Relaxed structures: P42/mnm IrO2(110) on Fm-3m BaO(100)

4 cells of IrO2(110) on 5 of BaO(100), with [1-1-2] along [01-3]; the film is strained by −2.4% and −2.4% in the plane and +1.1% along its normal. The learned potential PET-MAD placed the film on the substrate, for up to three pairs of terminations. DFT then relaxed up to 6 Å on each side of the interface, with the rest of the substrate held and the rest of the film rigid, and the same atoms of each slab alone.

The interface (35 Ba, 32 Ir and 99 O atoms), relaxed in r2SCAN+rVV10:
166
Lattice="3.9007 7.8013 0 -7.8013 3.9007 0 0 0 44.8" pbc="T T F"
Ba -3.901 3.9 6.942
Ba 0 3.9 6.942
Ba -3.901 7.8 6.942
Ba -0.001 7.8 6.942
Ba 3.9 7.8 6.942
O -1.955 1.942 7.08
O -5.856 5.843 7.08
O -1.955 5.843 7.08
O 1.946 5.843 7.08
O -1.955 9.743 7.08
O -0.007 0.004 9.613
O -3.908 3.905 9.613
O -0.007 3.905 9.613
O -3.908 7.806 9.613
O -0.007 7.806 9.613
Ba -1.947 1.954 9.671
Ba -5.848 5.855 9.671
Ba -1.947 5.855 9.671
Ba 1.953 5.855 9.671
Ba -1.947 9.755 9.671
Ba 0 0 12.452
O -1.95 1.95 12.452
Ba -3.901 3.901 12.452
Ba 0 3.901 12.452
O -5.851 5.851 12.452
O -1.95 5.851 12.452
O 1.95 5.851 12.452
Ba -3.901 7.801 12.452
Ba 0 7.801 12.452
O -1.95 9.752 12.452
O 0 0 15.21
Ba -1.95 1.95 15.21
O -3.901 3.901 15.21
O 0 3.901 15.21
Ba -5.851 5.851 15.21
Ba -1.95 5.851 15.21
Ba 1.95 5.851 15.21
O -3.901 7.801 15.21
O 0 7.801 15.21
Ba -1.95 9.752 15.21
Ba 0 0 17.968
O -1.95 1.95 17.968
Ba -3.901 3.901 17.968
Ba 0 3.901 17.968
O -5.851 5.851 17.968
O -1.95 5.851 17.968
O 1.95 5.851 17.968
Ba -3.901 7.801 17.968
Ba 0 7.801 17.968
O -1.95 9.752 17.968
Ba -5.829 5.848 20.645
O -3.949 3.965 20.749
Ba -1.952 5.855 20.728
Ba 1.928 5.86 20.655
O 0.048 7.74 20.736
Ba -1.974 1.937 20.767
O 0.154 3.88 20.803
O -4.054 7.823 20.833
Ba -1.919 9.756 20.767
O -7.791 3.9 20.866
O -1.902 5.821 23.15
O -2.062 1.89 23.235
O -1.847 9.81 23.244
Ba -0.08 3.772 23.725
Ba -7.726 3.926 23.652
Ba -3.657 3.892 23.663
Ba -0.233 7.807 23.677
Ba -3.861 7.945 23.743
O -5.468 6.102 24.733
O 1.538 5.54 24.758
O -0.515 1.438 25.692
O -1.602 4.309 25.659
O -2.357 7.332 25.655
O -3.449 10.205 25.684
O 0.789 3.514 26.707
Ir 1.454 5.35 26.71
Ir -5.409 6.293 26.698
O -4.743 8.129 26.722
O -6.028 4.462 26.841
O -3.789 5.227 26.809
O -0.165 6.416 26.807
O -2.81 2.288 26.903
Ir -1.015 2.895 26.912
Ir -1.978 5.823 26.882
O 2.073 7.181 26.869
Ir 3.873 7.771 26.93
Ir -2.938 8.748 26.91
O -1.144 9.355 26.886
Ir -4.422 3.39 26.957
Ir 0.473 8.257 26.963
O -1.517 4.361 28.137
O -2.449 7.282 28.136
O -0.504 1.439 28.158
O -3.458 10.198 28.157
O 1.405 5.307 28.788
O -5.404 6.319 28.785
O -4.443 3.377 28.895
O 0.352 8.216 28.897
Ir -0.539 1.425 30.099
O -2.153 2.508 30.083
O 0.098 3.263 30.092
Ir 1.9 3.862 30.058
O -6.73 4.241 30.1
Ir -1.518 4.349 30.091
Ir -4.933 4.859 30.08
O -3.128 5.443 30.083
O -0.878 6.178 30.104
Ir 0.927 6.764 30.081
Ir -2.486 7.275 30.092
O 2.723 7.386 30.08
O -4.101 8.362 30.081
O -1.857 9.115 30.112
Ir -0.054 9.711 30.115
Ir -3.466 10.201 30.101
O -4.44 3.374 31.336
O 1.411 5.324 31.336
O -5.415 6.299 31.336
O 0.436 8.25 31.336
O -0.535 1.425 32.059
O -1.51 4.351 32.059
O -2.485 7.276 32.059
O -3.46 10.202 32.059
O -2.828 2.287 33.257
Ir -1.03 2.886 33.303
Ir -4.436 3.377 33.306
O -3.803 5.212 33.257
Ir 1.415 5.328 33.306
Ir -2.005 5.811 33.303
Ir -5.412 6.303 33.306
O 2.048 7.163 33.257
Ir 3.846 7.761 33.303
O -4.778 8.138 33.257
Ir 0.44 8.253 33.306
Ir -2.98 8.737 33.303
O 0.769 3.486 33.359
O -6.057 4.461 33.359
O -0.206 6.412 33.359
O -1.181 9.337 33.359
O -0.627 1.396 34.525
O -1.603 4.322 34.525
O -2.578 7.247 34.525
O -3.553 10.173 34.525
O -4.341 3.413 35.26
O 1.51 5.363 35.26
O -5.316 6.338 35.26
O 0.535 8.289 35.26
Ir -0.459 1.457 36.446
Ir -1.434 4.382 36.446
Ir -2.409 7.308 36.446
Ir -3.384 10.233 36.446
Ir -3.876 1.944 36.538
O 0.174 3.292 36.469
O -6.652 4.267 36.469
Ir -4.851 4.869 36.538
O -0.801 6.217 36.469
Ir 1 6.82 36.538
Ir -5.826 7.795 36.538
O -1.777 9.143 36.469
O -2.064 2.546 36.661
O -3.039 5.471 36.661
O 2.812 7.422 36.661
O -4.014 8.397 36.661
O -4.43 3.384 37.716
O 1.421 5.334 37.716
O -5.405 6.309 37.716
O 0.446 8.259 37.716

The strained slab of P42/mnm IrO2(110) alone (32 Ir and 64 O atoms), relaxed in r2SCAN+rVV10:
96
Lattice="3.9007 7.8013 0 -7.8013 3.9007 0 0 0 25.6" pbc="T T F"
O -0.499 1.433 6.758
O -1.474 4.358 6.758
O -2.45 7.284 6.758
O -3.425 10.209 6.758
O 0.829 3.501 7.921
O -5.997 4.476 7.921
O -0.146 6.426 7.921
O -1.121 9.352 7.921
O -2.776 2.299 7.973
Ir -0.974 2.9 7.954
Ir -4.385 3.388 8.042
O -3.752 5.224 7.973
Ir 1.466 5.338 8.041
Ir -1.949 5.825 7.954
Ir -5.36 6.313 8.041
O 2.099 7.175 7.973
O -4.727 8.15 7.972
Ir 0.491 8.264 8.042
Ir -2.924 8.751 7.954
Ir -3.899 11.676 7.954
O -0.497 1.433 9.219
O -1.472 4.359 9.219
O -2.448 7.284 9.219
O -3.423 10.209 9.219
O -4.51 3.345 9.963
O 1.341 5.295 9.963
O -5.485 6.271 9.963
O 0.366 8.221 9.963
Ir -0.538 1.419 11.181
O -2.151 2.506 11.157
O 0.095 3.255 11.208
Ir 1.898 3.855 11.197
O -6.731 4.23 11.207
Ir -1.513 4.344 11.181
Ir -4.928 4.831 11.197
O -3.127 5.432 11.158
O -0.881 6.18 11.207
Ir 0.922 6.781 11.197
Ir -2.488 7.27 11.181
O 2.724 7.382 11.158
O -4.102 8.357 11.158
O -1.856 9.106 11.207
Ir -0.053 9.706 11.197
Ir -3.463 10.195 11.181
O -4.437 3.369 12.44
O 1.414 5.319 12.44
O -5.412 6.295 12.44
O 0.439 8.245 12.44
O -0.532 1.421 13.163
O -1.507 4.346 13.163
O -2.482 7.271 13.163
O -3.458 10.197 13.163
O -2.825 2.282 14.362
Ir -1.027 2.881 14.407
Ir -4.433 3.373 14.411
O -3.8 5.208 14.362
Ir 1.418 5.323 14.411
Ir -2.002 5.806 14.407
Ir -5.409 6.298 14.411
O 2.051 7.158 14.362
Ir 3.849 7.757 14.407
O -4.775 8.133 14.362
Ir 0.442 8.249 14.411
Ir -2.977 8.732 14.407
O 0.772 3.481 14.464
O -6.054 4.457 14.464
O -0.203 6.407 14.464
O -1.178 9.332 14.464
O -0.624 1.391 15.629
O -1.6 4.317 15.629
O -2.575 7.243 15.629
O -3.55 10.168 15.629
O -4.338 3.408 16.364
O 1.513 5.359 16.364
O -5.313 6.334 16.364
O 0.538 8.284 16.364
Ir -0.456 1.452 17.55
Ir -3.873 1.939 17.643
O 0.177 3.287 17.573
O -6.65 4.262 17.573
Ir -1.431 4.378 17.55
Ir -4.848 4.864 17.643
O -0.799 6.212 17.573
Ir 1.003 6.815 17.643
Ir -2.406 7.303 17.55
Ir -5.823 7.79 17.643
O -1.774 9.138 17.573
Ir -3.381 10.229 17.55
O -2.061 2.541 17.766
O -3.036 5.467 17.766
O 2.815 7.417 17.766
O -4.011 8.392 17.766
O -4.427 3.379 18.82
O 1.424 5.329 18.82
O -5.402 6.304 18.82
O 0.449 8.255 18.82
